Relaxed crystal structures

Hf7ZrO16 (P1), relaxed in r2SCAN:
{"group": "P1", "cell": {"a": 7.137, "b": 7.146, "c": 7.276, "alpha": 119.25, "beta": 119.16, "gamma": 90.33}, "sites": [["Hf", "1a", 0, 0, 0], ["Hf", "1a", 0.0167, 0.0165, 0.4999], ["Hf", "1a", 0.0326, 0.5323, 0.5653], ["Hf", "1a", 0.0493, 0.5493, 0.065], ["Hf", "1a", 0.4997, 0.4991, 0.0001], ["Hf", "1a", 0.5324, 0.0313, 0.5646], ["Hf", "1a", 0.5497, 0.0486, 0.0646], ["Zr", "1a", 0.5174, 0.5161, 0.5013], ["O", "1a", 0.0004, 0.8604, 0.6645], ["O", "1a", 0.1216, 0.3709, 0.7642], ["O", "1a", 0.1782, 0.928, 0.3012], ["O", "1a", 0.1861, 0.5481, 0.398], ["O", "1a", 0.3207, 0.1787, 0.1639], ["O", "1a", 0.3693, 0.7268, 0.8975], ["O", "1a", 0.389, 0.1384, 0.8005], ["O", "1a", 0.4096, 0.6602, 0.2634], ["O", "1a", 0.5011, 0.359, 0.6654], ["O", "1a", 0.6224, 0.8726, 0.7653], ["O", "1a", 0.6784, 0.4272, 0.2992], ["O", "1a", 0.6877, 0.0481, 0.3991], ["O", "1a", 0.8202, 0.6811, 0.1643], ["O", "1a", 0.8688, 0.2279, 0.8988], ["O", "1a", 0.8918, 0.6402, 0.802], ["O", "1a", 0.9104, 0.1598, 0.2646]]}

PbZrO4 (Pnc2), relaxed in r2SCAN:
{"group": "Pnc2", "cell": {"a": 5.338, "b": 5.042, "c": 5.809}, "sites": [["Pb", "2a", 0, 0, 0], ["Zr", "2b", 0.5, 0, 0.3812], ["O", "4c", 0.189, 0.2269, 0.2812], ["O", "4c", 0.33, 0.7276, 0.5859]]}

PbZrO4 (P2/c), relaxed in PBEsol:
{"group": "P2/c", "cell": {"a": 4.994, "b": 5.879, "c": 5.35, "beta": 89.86}, "sites": [["Zr", "2e", 0, 0.1743, 0.25], ["Pb", "2f", 0.5, 0.679, 0.25], ["O", "4g", 0.2196, 0.9016, 0.4292], ["O", "4g", 0.2655, 0.3914, 0.4181]]}

ZrOSe (P213), relaxed in r2SCAN:
{"group": "P2_13", "cell": {"a": 5.845}, "sites": [["Zr", "4a", 0.0779, 0.0779, 0.0779], ["O", "4a", 0.6504, 0.6504, 0.6504], ["Se", "4a", 0.3413, 0.3413, 0.3413]]}

SrZrTeO6 (P312), relaxed in r2SCAN:
{"group": "P312", "cell": {"a": 5.414, "c": 5.272}, "sites": [["Sr", "1a", 0, 0, 0], ["Zr", "1d", "1/3", "2/3", 0.5], ["Te", "1f", "2/3", "1/3", 0.5], ["O", "6l", 0.3885, 0.0238, 0.7062]]}

Zr3SnO8 (P2), relaxed in r2SCAN:
{"group": "P2", "cell": {"a": 4.957, "b": 5.704, "c": 5.222, "beta": 90.86}, "sites": [["Sn", "1a", 0, 0.177, 0], ["Zr", "1c", 0.5, 0.6854, 0], ["Zr", "1b", 0, 0.8104, 0.5], ["Zr", "1d", 0.5, 0.3092, 0.5], ["O", "2e", 0.2658, 0.4001, 0.1735], ["O", "2e", 0.225, 0.1058, 0.6819], ["O", "2e", 0.7185, 0.6042, 0.3276], ["O", "2e", 0.773, 0.903, 0.82]]}
